Relaxed structures from a DFT study of S on As's site at the Ga core of the 90° Shockley partial in GaAs (F-43m)

They can include metastable forms and reference structures, such as a clean host or a free molecule. Learned potentials proposed many of the starting structures, and made any amorphous part.

The defect in the dipole's cell (As287Ga288S, charge -1), relaxed in r2SCAN:
576
Lattice="19.6274 -19.6999 0.0151 21.968 19.6999 -0.0305 0 0 16.0337" pbc="T T T"
As 20.443 -16.825 0.038
Ga 22.727 -15.993 0.028
As 15.68 -13.532 0.026
As 22.627 -13.537 0.017
Ga 17.999 -12.713 0.023
Ga 24.908 -12.681 0.006
As 10.979 -10.251 0.029
As 17.967 -10.25 0.016
As 24.882 -10.238 0.001
Ga 13.307 -9.41 0.013
Ga 20.287 -9.435 0.01
As 20.321 -6.976 0.007
Ga 22.639 -6.153 -0.002
Ga 29.511 -6.194 0
Ga 8.592 -6.123 0.02
Ga 15.698 -6.141 0.009
As 36.231 -3.783 -0.008
As 8.5 -3.665 0.02
As 15.825 -3.683 -0.002
Ga 3.814 -2.872 0.033
Ga 18.186 -2.866 0.003
As 18.514 -0.42 0.009
As 38.252 -0.433 -0.005
As 35.453 2.82 0.022
As 21.141 2.874 -0.007
Ga 30.607 3.602 0.045
Ga 23.48 3.705 -0.013
Ga 37.76 3.705 0.012
Ga 16.651 3.763 -0.006
As 30.606 6.096 0.015
As 16.713 6.195 -0.003
As 23.585 6.161 -0.006
Ga 19.009 7.001 -0.005
Ga 25.919 6.969 -0.003
Ga 32.942 6.953 0.005
As 19.022 9.446 0.001
As 25.949 9.433 0
Ga 14.433 10.216 0.01
Ga 21.323 10.264 -0.002
Ga 28.275 10.254 0.007
As 14.406 12.649 0.042
As 21.283 12.716 0.003
As 28.246 12.721 -0.002
Ga 16.69 13.479 -0.009
Ga 23.586 13.538 0
As 23.481 15.991 0.003
Ga 18.855 16.802 -0.002
As 3.484 -0.419 0.108
Ga 1.155 0.419 0.075
Ga 7.894 0.407 0.054
Ga 31.886 -3.012 0.155
Ga 13.954 0.625 0.256
As 32.45 -0.623 0.625
Ga 11.684 0.673 1.202
As 34.698 -0.606 1.784
As 12.239 -3.53 1.858
As 28.76 -0.47 1.894
Ga 24.324 0.422 1.925
As 10.968 2.925 1.918
Ga 8.705 7.008 1.946
As 16.984 -16.82 2.04
Ga 19.284 -15.989 2.039
As 19.169 -13.535 2.026
As 26.049 -13.513 1.997
Ga 14.467 -12.751 2.029
Ga 21.472 -12.716 2.018
As 14.463 -10.262 2.019
As 21.438 -10.261 2.011
As 28.308 -10.263 1.985
Ga 30.616 -9.504 1.992
Ga 9.818 -9.393 2.036
Ga 16.797 -9.438 2.022
Ga 23.74 -9.434 2.007
As 30.604 -7.082 1.992
As 16.837 -6.967 2.024
As 23.767 -6.983 2.001
As 9.827 -6.894 2.022
Ga 19.174 -6.155 2.013
Ga 26.073 -6.173 1.99
Ga 12.168 -6.039 1.965
As 5.027 -3.678 2.043
As 19.301 -3.693 2.015
As 26.163 -3.718 1.979
Ga 35.105 -3.022 2.011
Ga 21.64 -2.859 1.994
Ga 28.471 -2.927 1.98
Ga 14.691 -2.822 1.988
As 21.962 -0.411 1.982
Ga 17.497 0.424 2.046
Ga 39.275 0.423 2.021
As 4.245 2.872 2.018
As 17.718 2.877 2.002
As 24.64 2.869 1.978
Ga 34.154 3.558 2.014
Ga 6.499 3.747 1.975
Ga 20.027 3.707 2.002
Ga 27.023 3.655 1.983
Ga 13.208 3.834 1.961
As 27.094 6.131 1.993
As 34.1 6.068 2.004
As 13.272 6.245 1.995
As 20.128 6.161 2.002
Ga 29.443 6.938 2.026
Ga 15.579 6.993 2.002
Ga 22.442 6.987 2.002
As 15.581 9.425 2.014
As 22.474 9.444 2.005
As 29.464 9.43 2.011
Ga 17.87 10.254 2.008
Ga 24.791 10.266 2.005
As 17.826 12.699 2.013
As 24.763 12.727 2.008
Ga 20.114 13.527 2.007
Ga 27.08 13.561 2.009
As 20.002 15.978 2.008
Ga 22.282 16.815 2.003
As 21.97 19.272 2.016
Ga 32.893 -6.303 2.088
Ga 7.34 -2.798 2.06
As 15.194 -0.408 2.076
Ga 4.651 0.426 2.093
As 31.705 2.761 2.1
As 32.857 -3.882 2.18
As 7.032 -0.348 2.194
Ga 31.032 0.366 2.33
S 11.803 -0.374 3.667
Ga 11.18 -2.786 3.93
Ga 27.662 0.376 3.897
As 9.852 6.23 3.943
As 20.439 -16.828 4.041
Ga 22.727 -15.996 4.036
As 15.671 -13.548 4.031
As 22.616 -13.546 4.023
Ga 17.992 -12.725 4.028
Ga 24.906 -12.725 4.013
As 10.98 -10.265 4.033
As 17.967 -10.263 4.021
As 24.863 -10.28 4.008
Ga 27.158 -9.481 3.994
Ga 13.301 -9.393 4.015
Ga 20.285 -9.445 4.015
As 20.322 -6.987 4.011
As 27.153 -7.05 3.995
As 13.322 -6.896 3.991
Ga 29.463 -6.331 3.995
Ga 22.636 -6.158 4.002
Ga 15.681 -6.116 4.027
Ga 8.679 -6.008 4.036
As 29.452 -3.92 3.97
As 22.751 -3.702 3.994
As 15.781 -3.647 4.037
As 8.694 -3.479 4.039
Ga 3.782 -2.88 4.035
Ga 18.165 -2.851 4.018
Ga 25.067 -2.879 3.98
As 3.445 -0.425 4.039
As 25.345 -0.427 3.962
As 38.072 -0.431 3.961
Ga 1.118 0.414 4.033
Ga 20.871 0.424 4.02
Ga 35.675 0.394 3.978
As 28.153 2.813 4.009
As 35.409 2.848 4.013
As 14.276 2.896 3.956
As 21.158 2.874 4
As 7.59 2.979 4.003
Ga 16.591 3.693 4
Ga 23.498 3.699 3.99
Ga 37.744 3.688 4.003
Ga 9.86 3.805 3.954
As 16.68 6.146 4.008
As 23.602 6.162 3.998
Ga 32.942 6.935 4.016
Ga 12.141 7.023 4
Ga 18.983 6.973 4.006
Ga 25.938 6.98 3.998
As 12.13 9.443 4
As 19.007 9.425 4.011
As 25.976 9.454 4.003
Ga 14.44 10.202 4.026
Ga 21.308 10.255 4.009
Ga 28.308 10.296 4.011
As 21.268 12.709 4.012
As 28.311 12.786 4.007
Ga 16.677 13.506 4.025
Ga 23.57 13.531 4.008
As 23.456 15.985 4.008
Ga 18.834 16.817 4.005
As 36.209 -3.747 4.056
As 18.516 -0.406 4.08
Ga 14.071 0.437 4.051
Ga 30.574 3.608 4.098
As 30.595 6.097 4.055
As 14.417 12.623 4.059
Ga 31.674 -3.048 4.171
Ga 8.089 0.584 4.248
As 31.148 -0.645 4.592
Ga 10.32 0.566 5.313
As 28.871 -0.64 5.752
As 10.969 2.893 5.903
As 16.951 -16.829 6.045
Ga 19.261 -16.005 6.041
As 19.154 -13.547 6.036
As 26.046 -13.513 6.026
Ga 14.501 -12.711 6.036
Ga 21.46 -12.729 6.029
As 21.424 -10.273 6.023
As 28.306 -10.269 5.997
As 14.481 -10.237 6.016
Ga 23.726 -9.45 6.01
Ga 30.607 -9.483 6.019
Ga 9.82 -9.404 6.039
Ga 16.811 -9.43 6.024
As 30.592 -7.062 6.022
As 16.851 -6.968 6.017
As 23.745 -7.001 6.009
As 9.827 -6.904 6.038
Ga 19.185 -6.156 6.015
Ga 26.051 -6.209 6.001
Ga 12.168 -6.053 6.008
As 26.109 -3.763 5.991
As 5.005 -3.701 6.026
As 19.313 -3.7 6.009
As 12.23 -3.545 6.024
Ga 28.411 -3.038 5.959
Ga 21.651 -2.867 6.004
Ga 35.035 -2.9 6.047
Ga 7.305 -2.806 6.033
As 21.979 -0.42 6.012
As 34.717 -0.448 6.023
Ga 24.304 0.427 5.99
Ga 39.213 0.408 5.998
As 4.236 2.875 6.026
As 17.695 2.871 6.011
As 24.626 2.874 6.001
Ga 6.498 3.748 6.027
Ga 13.244 3.732 5.986
Ga 20.02 3.693 6.001
Ga 26.991 3.683 5.993
As 27.084 6.15 6.009
As 34.151 6.144 6.022
As 13.261 6.174 5.991
As 20.125 6.152 6.007
Ga 8.708 6.998 5.964
Ga 15.56 6.973 6.016
Ga 22.442 6.976 6.002
Ga 29.43 6.961 6.042
As 15.573 9.411 6.032
As 22.472 9.434 6.008
As 29.459 9.443 6.023
Ga 17.863 10.248 6.015
Ga 24.789 10.254 6.007
As 17.822 12.695 6.026
As 24.755 12.713 6.006
Ga 20.106 13.539 6.013
Ga 27.069 13.543 6.006
As 19.995 15.994 6.014
Ga 22.277 16.826 6.009
As 21.961 19.284 6
Ga 32.888 -6.281 6.067
As 32.834 -3.864 6.122
Ga 14.646 -2.783 6.059
As 6.784 -0.391 6.082
Ga 4.491 0.416 6.059
Ga 17.313 0.43 6.065
As 31.889 2.838 6.101
Ga 34.228 3.672 6.054
As 14.898 -0.329 6.201
Ga 32.392 0.428 6.35
As 10.224 -0.398 7.638
Ga 10.808 -2.784 7.939
As 25.49 -0.429 7.934
Ga 27.896 0.391 7.872
Ga 9.88 3.757 7.926
As 20.43 -16.831 8.045
Ga 22.717 -16.003 8.04
As 15.673 -13.541 8.045
As 22.618 -13.548 8.032
Ga 17.991 -12.719 8.043
Ga 24.898 -12.695 8.019
As 10.981 -10.26 8.048
As 17.964 -10.255 8.034
As 24.864 -10.256 8.016
Ga 27.165 -9.462 8.001
Ga 13.309 -9.418 8.023
Ga 20.282 -9.439 8.028
As 20.318 -6.979 8.025
As 27.166 -7.028 8.008
As 13.348 -6.936 7.995
Ga 22.636 -6.157 8.017
Ga 29.464 -6.249 8.021
Ga 8.593 -6.124 8.044
Ga 15.699 -6.141 8.021
As 29.479 -3.826 7.997
As 8.502 -3.665 8.044
As 15.827 -3.682 8.017
As 22.756 -3.697 8.013
As 36.185 -3.734 8.046
Ga 3.812 -2.867 8.042
Ga 18.188 -2.867 8.016
Ga 25.079 -2.87 8.001
As 18.519 -0.421 8.011
As 38.162 -0.429 8.027
Ga 20.848 0.422 7.994
As 28.19 2.839 7.972
As 35.429 2.808 8.042
As 7.635 2.878 8.007
As 21.143 2.871 8.009
As 14.369 3.007 8.014
Ga 23.482 3.701 8.004
Ga 37.732 3.691 8.032
Ga 16.651 3.764 8.018
As 30.605 6.095 8.041
As 9.849 6.193 7.955
As 16.715 6.196 8.019
As 23.587 6.158 8.011
Ga 32.945 6.94 8.034
Ga 12.14 6.991 7.993
Ga 19.009 7.004 8.012
Ga 25.921 6.967 8.015
As 12.133 9.417 7.996
As 19.023 9.449 8.017
As 25.95 9.431 8.016
Ga 14.428 10.228 8.034
Ga 21.323 10.27 8.011
Ga 28.276 10.252 8.03
As 21.28 12.723 8.012
As 28.247 12.719 8.018
Ga 16.663 13.524 8.022
Ga 23.583 13.543 8.011
As 23.478 15.997 8.007
Ga 18.82 16.817 8.018
Ga 31.742 -3.003 8.123
As 3.475 -0.415 8.098
Ga 35.799 0.329 8.103
Ga 1.126 0.411 8.051
Ga 7.929 0.404 8.07
Ga 30.599 3.601 8.08
As 14.392 12.661 8.068
Ga 13.885 0.632 8.304
As 32.199 -0.685 8.438
Ga 11.648 0.616 9.333
As 12.239 -3.572 9.881
Ga 24.322 0.417 9.945
As 10.974 2.933 9.919
As 19.168 -13.538 10.042
As 26.049 -13.508 10.008
Ga 14.465 -12.752 10.05
Ga 21.47 -12.72 10.035
As 14.462 -10.262 10.036
As 21.434 -10.264 10.03
As 28.311 -10.264 9.998
Ga 30.619 -9.495 10.012
Ga 16.796 -9.436 10.039
Ga 23.735 -9.44 10.024
As 30.609 -7.074 10.01
As 16.834 -6.964 10.04
As 23.758 -6.989 10.021
As 9.826 -6.902 10.041
Ga 19.172 -6.153 10.03
Ga 26.064 -6.183 10.012
Ga 12.172 -6.056 9.97
As 19.299 -3.692 10.033
As 26.149 -3.73 10.009
Ga 21.639 -2.859 10.015
Ga 28.454 -2.938 10.001
Ga 14.68 -2.808 10.001
As 28.741 -0.485 9.957
As 21.958 -0.411 9.999
Ga 17.5 0.418 10.047
Ga 39.294 0.414 10.017
As 4.242 2.869 10.027
As 17.722 2.873 10.019
As 24.64 2.866 9.998
Ga 20.027 3.705 10.017
Ga 27.022 3.654 10.003
Ga 6.492 3.754 9.986
Ga 13.215 3.831 9.987
As 27.094 6.129 10.013
As 34.105 6.052 10.032
As 13.275 6.246 10.016
As 20.131 6.16 10.016
Ga 8.708 7.006 9.958
Ga 15.578 7.001 10.022
Ga 22.443 6.988 10.015
As 15.581 9.433 10.032
As 22.474 9.446 10.017
As 29.464 9.423 10.033
Ga 17.869 10.263 10.02
Ga 24.79 10.269 10.019
As 17.825 12.707 10.02
As 24.761 12.73 10.019
Ga 20.113 13.534 10.017
Ga 27.078 13.566 10.025
As 20.004 15.981 10.01
Ga 22.282 16.816 10.009
As 21.988 19.273 10.011
As 16.976 -16.826 10.055
Ga 19.274 -15.995 10.05
Ga 9.817 -9.398 10.054
Ga 32.883 -6.228 10.101
As 32.853 -3.805 10.146
As 5.027 -3.672 10.054
Ga 7.344 -2.795 10.09
Ga 35.09 -2.83 10.059
As 15.212 -0.4 10.078
As 34.633 -0.444 10.087
Ga 4.664 0.423 10.09
As 31.726 2.73 10.11
Ga 34.179 3.532 10.06
Ga 29.445 6.93 10.052
As 7.053 -0.339 10.215
Ga 31.052 0.325 10.287
As 11.754 -0.364 11.656
Ga 11.18 -2.752 11.937
Ga 27.637 0.385 11.92
Ga 35.953 0.379 11.918
Ga 9.857 3.808 11.947
Ga 22.727 -15.998 12.049
As 15.687 -13.533 12.05
As 22.62 -13.546 12.039
Ga 18.002 -12.714 12.045
Ga 24.909 -12.722 12.027
As 17.971 -10.254 12.039
As 24.866 -10.277 12.025
Ga 27.164 -9.481 12.009
Ga 13.3 -9.393 12.032
Ga 20.287 -9.439 12.034
As 20.321 -6.981 12.031
As 27.16 -7.048 12.013
As 13.319 -6.9 12.009
Ga 29.468 -6.319 12.009
Ga 22.635 -6.155 12.024
Ga 15.675 -6.112 12.043
As 29.469 -3.91 11.989
As 22.749 -3.701 12.019
As 36.237 -3.738 12.03
As 15.772 -3.644 12.05
Ga 3.783 -2.879 12.046
Ga 25.067 -2.881 12.009
Ga 18.156 -2.849 12.035
As 3.461 -0.423 12.042
As 25.329 -0.429 11.993
Ga 1.139 0.417 12.032
Ga 20.863 0.423 12.034
As 28.155 2.813 12.028
As 14.29 2.874 11.971
As 21.156 2.874 12.016
As 7.577 2.997 12.015
Ga 16.586 3.694 12.014
Ga 23.494 3.701 12.006
Ga 37.755 3.705 12.027
As 16.685 6.146 12.022
As 9.852 6.235 11.959
As 23.599 6.163 12.013
Ga 32.945 6.932 12.031
Ga 12.142 7.028 12.017
Ga 18.985 6.973 12.018
Ga 25.933 6.982 12.012
As 19.01 9.424 12.019
As 12.134 9.451 12.019
As 25.971 9.454 12.018
Ga 14.439 10.227 12.038
Ga 21.31 10.256 12.021
Ga 28.303 10.294 12.027
As 21.271 12.709 12.021
As 28.305 12.781 12.022
Ga 16.688 13.522 12.03
Ga 23.571 13.532 12.021
As 23.458 15.986 12.017
Ga 18.871 16.818 12.027
As 20.439 -16.827 12.054
As 10.98 -10.268 12.051
Ga 8.669 -6.009 12.05
As 8.697 -3.499 12.055
As 18.516 -0.406 12.09
As 38.28 -0.428 12.056
Ga 14.05 0.404 12.059
As 35.458 2.83 12.056
Ga 30.595 3.569 12.108
As 30.604 6.072 12.076
As 14.419 12.654 12.06
Ga 31.697 -3.035 12.167
Ga 8.07 0.61 12.311
As 31.222 -0.633 12.649
Ga 10.309 0.608 13.345
As 28.904 -0.609 13.752
As 34.888 -0.452 13.947
As 10.947 2.925 13.926
As 26.047 -13.503 14.046
Ga 21.472 -12.72 14.046
As 21.434 -10.264 14.039
As 28.315 -10.261 14.016
As 14.48 -10.228 14.038
Ga 30.614 -9.469 14.036
Ga 16.812 -9.424 14.041
Ga 23.736 -9.442 14.028
As 16.847 -6.963 14.034
As 23.758 -6.992 14.027
As 30.61 -7.043 14.036
Ga 19.181 -6.152 14.034
Ga 26.066 -6.197 14.018
Ga 12.167 -6.056 14.031
As 26.141 -3.751 14.014
As 4.998 -3.704 14.043
As 19.306 -3.696 14.027
As 12.224 -3.566 14.028
Ga 28.445 -3.003 13.971
Ga 21.643 -2.865 14.023
Ga 35.103 -2.914 14.027
Ga 7.3 -2.817 14.034
As 21.961 -0.417 14.034
Ga 24.281 0.435 14.008
Ga 39.368 0.429 14.039
As 4.233 2.876 14.044
As 17.698 2.87 14.024
As 24.622 2.879 14.017
Ga 13.235 3.723 13.979
Ga 20.019 3.694 14.017
Ga 26.988 3.691 14.003
Ga 6.494 3.759 14.04
As 13.263 6.169 14.004
As 20.125 6.153 14.022
As 27.081 6.155 14.023
As 34.157 6.151 14.04
Ga 8.713 7.001 13.982
Ga 15.559 6.975 14.024
Ga 22.44 6.977 14.018
Ga 29.431 6.957 14.05
As 15.575 9.414 14.038
As 22.47 9.435 14.024
As 29.458 9.44 14.036
Ga 17.87 10.239 14.024
Ga 24.786 10.253 14.023
As 17.838 12.681 14.023
As 24.751 12.713 14.023
Ga 20.121 13.528 14.032
Ga 27.064 13.542 14.019
As 20.022 15.978 14.032
Ga 22.301 16.821 14.033
As 22.065 19.285 14.046
As 16.979 -16.822 14.068
Ga 19.279 -15.994 14.063
As 19.168 -13.536 14.053
Ga 14.507 -12.702 14.05
Ga 9.816 -9.401 14.052
As 9.825 -6.906 14.051
Ga 32.908 -6.263 14.081
As 32.881 -3.835 14.126
Ga 14.634 -2.787 14.075
As 6.753 -0.406 14.11
Ga 4.472 0.414 14.085
Ga 17.33 0.427 14.085
As 31.931 2.804 14.13
Ga 34.262 3.682 14.053
As 14.937 -0.338 14.203
Ga 32.626 0.414 14.355
As 10.183 -0.393 15.665
Ga 10.803 -2.777 15.925
As 25.48 -0.422 15.94
Ga 27.88 0.404 15.859
Ga 9.873 3.763 15.946
Ga 27.186 -9.436 16.018
As 27.205 -6.99 16.024
As 13.344 -6.927 16.024
As 22.759 -3.694 16.027
As 29.567 -3.741 16.017
Ga 25.082 -2.864 16.008
Ga 20.842 0.426 16.022
Ga 35.94 0.373 15.951
As 28.191 2.847 15.98
As 7.628 2.881 16.021
As 14.363 3.012 16.022
As 9.847 6.197 15.982
Ga 12.14 6.989 16.002
As 12.135 9.416 16.01
